Relaxed structures: P-3m1 Sm2O2Se(01-11) on P-43m Cu3VSe4(100)

4 cells of Sm2O2Se(01-11) on 4 of Cu3VSe4(100), with [2-1-10] along [011]; the film is strained by +1.6% and −0.1% in the plane and −0.2% along its normal. The learned potential PET-MAD placed the film on the substrate, for up to three pairs of terminations. DFT then relaxed up to 6 Å on each side of the interface, with the rest of the substrate held and the rest of the film rigid, and the same atoms of each slab alone.

The strained slab of P-3m1 Sm2O2Se(01-11) alone (48 O, 24 Se and 48 Sm atoms), relaxed in r2SCAN+rVV10:
120
Lattice="5.5464 5.5464 0 -11.0929 11.0929 0 0 0 30.24" pbc="T T F"
O 2.006 2.191 6.859
O 4.779 4.964 6.859
O -4.927 6.351 6.859
O -2.154 9.124 6.859
Se -0.451 4.649 7.343
Se 2.322 7.422 7.343
Se -7.384 8.808 7.343
Se -4.611 11.582 7.343
Sm -0.098 1.521 7.418
Sm 2.676 4.295 7.418
Sm -4.257 8.454 7.418
Sm -1.484 11.228 7.418
Sm -3.468 4.892 7.793
Sm -0.695 7.665 7.792
Sm -7.628 11.825 7.793
Sm -4.854 14.598 7.793
O -2.787 6.984 8.535
O -0.013 9.757 8.535
O -9.72 11.144 8.535
O -6.946 13.917 8.535
O -0.501 1.92 9.663
O 2.273 4.693 9.663
O -4.661 8.853 9.663
O -1.887 11.626 9.663
Sm 0.151 4.052 10.374
Sm 2.924 6.825 10.374
Sm -6.782 8.212 10.374
Sm -4.009 10.985 10.374
Se -2.887 4.313 10.588
Se -0.114 7.087 10.588
Se -7.047 11.246 10.588
Se -4.274 14.02 10.588
Sm -3.183 7.364 10.752
Sm -0.409 10.137 10.753
Sm -10.116 11.523 10.753
Sm -7.343 14.296 10.753
O 1.619 2.555 11.456
O 4.392 5.329 11.456
O -5.314 6.715 11.456
O -2.541 9.489 11.456
O -0.161 4.404 12.706
O 2.612 7.177 12.706
O -7.094 8.563 12.706
O -4.321 11.337 12.706
Sm -2.235 3.795 13.451
Sm 0.538 6.568 13.451
Sm -6.395 10.728 13.451
Sm -3.622 13.501 13.451
Se -2.577 6.787 13.601
Se 0.196 9.56 13.601
Se -9.51 10.946 13.601
Se -6.737 13.72 13.601
Sm 1.243 2.844 13.749
Sm 4.016 5.617 13.749
Sm -5.691 7.003 13.749
Sm -2.917 9.777 13.749
O -0.831 2.24 14.496
O 1.942 5.013 14.496
O -4.991 9.172 14.496
O -2.218 11.946 14.496
O -2.624 4.093 15.751
O 0.149 6.867 15.751
O -6.784 11.027 15.751
O -4.01 13.8 15.751
Sm -1.925 6.258 16.497
Sm 0.848 9.031 16.497
Sm -8.858 10.418 16.497
Sm -6.085 13.191 16.497
Se 1.893 2.317 16.646
Se 4.667 5.09 16.646
Se -5.04 6.476 16.646
Se -2.267 9.25 16.646
Sm -1.22 2.533 16.795
Sm 1.553 5.306 16.795
Sm -5.38 9.466 16.795
Sm -2.607 12.239 16.795
O -0.521 4.702 17.541
O 2.252 7.476 17.541
O -7.454 8.862 17.541
O -4.681 11.636 17.541
O -2.297 6.548 18.716
O 0.477 9.322 18.716
O -9.229 10.708 18.716
O -6.456 13.482 18.716
Sm -4.386 5.859 19.381
Sm -1.612 8.632 19.381
Sm -8.545 12.792 19.381
Sm -5.772 15.565 19.381
Se -0.548 1.995 19.535
Se 2.225 4.768 19.535
Se -4.708 8.928 19.535
Se -1.935 11.701 19.535
Sm -0.831 5.051 19.762
Sm 1.943 7.824 19.762
Sm -7.764 9.21 19.762
Sm -4.99 11.984 19.762
O -2.93 4.392 20.418
O -0.157 7.165 20.418
O -7.09 11.325 20.418
O -4.317 14.098 20.418
O -4.794 6.247 21.526
O -2.021 9.02 21.526
O -8.954 13.18 21.526
O -6.181 15.953 21.526
Sm 0.083 1.369 22.213
Sm 2.856 4.143 22.213
Sm -4.077 8.302 22.213
Sm -1.304 11.075 22.213
Sm -3.338 4.795 22.578
Sm -0.564 7.568 22.578
Sm -7.497 11.728 22.578
Sm -4.724 14.501 22.578
Se -0.183 4.406 22.672
Se 2.59 7.18 22.672
Se -7.116 8.566 22.672
Se -4.343 11.339 22.672
O -2.631 6.859 23.085
O 0.142 9.633 23.085
O -9.564 11.019 23.085
O -6.79 13.793 23.085
